Relaxed crystal structures

SrRuO3 (Cmcm), relaxed in r2SCAN:
{"group": "Cmcm", "cell": {"a": 3.203, "b": 10.173, "c": 7.458}, "sites": [["Sr", "4c", 0, 0.2497, 0.25], ["Ru", "4a", 0, 0, 0], ["O", "4c", 0, 0.9441, 0.25], ["O", "8f", 0.5, 0.1216, 0.0447]]}

SrRuO3 (Pnma), relaxed in r2SCAN:
{"group": "Pnma", "cell": {"a": 6.887, "b": 3.246, "c": 11.204}, "sites": [["Sr", "4c", 0.4295, 0.25, 0.8273], ["Ru", "4c", 0.1657, 0.25, 0.0544], ["O", "4c", 0.287, 0.25, 0.2047], ["O", "4c", 0.1825, 0.25, 0.4953], ["O", "4c", 0.0082, 0.25, 0.9011]]}

SrRuO3 (Pnma), relaxed in PBEsol:
{"group": "Pnma", "cell": {"a": 6.522, "b": 3.184, "c": 11.361}, "sites": [["Sr", "4c", 0.4315, 0.25, 0.8317], ["Ru", "4c", 0.1314, 0.25, 0.0509], ["O", "4c", 0.2719, 0.25, 0.1974], ["O", "4c", 0.1949, 0.25, 0.5008], ["O", "4c", 0.0354, 0.25, 0.8847]]}

SrRuO3 (Pnma), no spin, relaxed in r2SCAN:
{"group": "Pnma", "cell": {"a": 6.963, "b": 3.214, "c": 11.148}, "sites": [["Sr", "4c", 0.4364, 0.25, 0.8212], ["Ru", "4c", 0.1755, 0.25, 0.0513], ["O", "4c", 0.2891, 0.25, 0.2084], ["O", "4c", 0.1813, 0.25, 0.4933], ["O", "4c", -0.0018, 0.25, 0.9092]]}

SrRuO3 (Cmcm), relaxed in r2SCAN:
{"group": "Cmcm", "cell": {"a": 3.773, "b": 17.058, "c": 4.008}, "sites": [["Sr", "4c", 0, 0.3293, 0.25], ["Ru", "4c", 0, 0.0679, 0.25], ["O", "4c", 0, 0.1871, 0.25], ["O", "4c", 0, 0.5702, 0.25], ["O", "4c", 0, 0.9462, 0.25]]}

SrRuO3 (R-3), relaxed in r2SCAN:
{"group": "R-3", "cell": {"a": 5.513, "c": 15.614}, "sites": [["Sr", "6c", 0, 0, 0.3677], ["Ru", "6c", 0, 0, 0.1636], ["O", "18f", 0.3243, 0.0605, 0.2371]]}

SrRuO3 (C2221), relaxed in r2SCAN:
{"group": "C222_1", "cell": {"a": 5.597, "b": 9.635, "c": 9.388}, "sites": [["Sr", "4a", 0.0328, 0, 0], ["Sr", "4b", 0, 0.3454, 0.25], ["Ru", "8c", -0.0365, 0.3309, 0.6172], ["O", "4a", 0.5765, 0, 0], ["O", "8c", 0.1731, 0.2492, 0.4723], ["O", "4b", 0, 0.8308, 0.25], ["O", "8c", 0.2368, 0.4104, 0.7231]]}

SrRuO3 (C2/c), relaxed in r2SCAN:
{"group": "C2/c", "cell": {"a": 5.608, "b": 9.617, "c": 13.916, "beta": 93.22}, "sites": [["Sr", "4e", 0, 0.0123, 0.25], ["Sr", "8f", 0.0083, 0.6697, 0.0941], ["Ru", "4a", 0, 0, 0], ["Ru", "8f", 0.9793, 0.6628, 0.8425], ["O", "4e", 0, 0.4985, 0.25], ["O", "8f", 0.2381, 0.2605, 0.2644], ["O", "8f", 0.7974, 0.4114, 0.0575], ["O", "8f", 0.9429, 0.1624, 0.415], ["O", "8f", 0.3052, 0.4167, 0.0988]]}

SrRuO3 (C2/m), relaxed in r2SCAN:
{"group": "C2/m", "cell": {"a": 9.741, "b": 5.573, "c": 14.605, "beta": 103.24}, "sites": [["Sr", "4i", 0.3701, 0, 0.0693], ["Sr", "4i", 0.7929, 0, 0.2517], ["Sr", "4i", 0.1506, 0, 0.4207], ["Ru", "2a", 0, 0, 0], ["Ru", "2d", 0, 0.5, 0.5], ["Ru", "4i", 0.1039, 0, 0.1754], ["Ru", "4i", 0.4852, 0, 0.3247], ["O", "4i", 0.9018, 0, 0.1093], ["O", "8j", 0.1288, 0.2391, 0.0761], ["O", "4i", 0.313, 0, 0.2254], ["O", "8j", 0.077, 0.246, 0.2651], ["O", "4i", 0.6553, 0, 0.4349], ["O", "8j", 0.4113, 0.2433, 0.4008]]}

SrRuO3 (P321), relaxed in r2SCAN:
{"group": "P321", "cell": {"a": 9.784, "c": 5.13}, "sites": [["Sr", "3e", 0.6779, 0, 0], ["Sr", "3f", 0.319, 0, 0.5], ["Ru", "2c", 0, 0, 0.2365], ["Ru", "2d", "1/3", "2/3", 0.4786], ["Ru", "2d", "1/3", "2/3", 1.0049], ["O", "3e", 0.1642, 0, 0], ["O", "3f", 0.8488, 0, 0.5], ["O", "6g", 0.4315, 0.5762, 0.2429], ["O", "6g", 0.2439, 0.7491, 0.7415]]}

SrRuO3 (P-6m2), relaxed in r2SCAN:
{"group": "P-6m2", "cell": {"a": 5.505, "c": 5.048}, "sites": [["Sr", "1e", "2/3", "1/3", 0], ["Sr", "1d", "1/3", "2/3", 0.5], ["Ru", "2g", 0, 0, 0.2371], ["O", "3j", 0.1668, 0.8332, 0], ["O", "3k", 0.8442, 0.1558, 0.5]]}
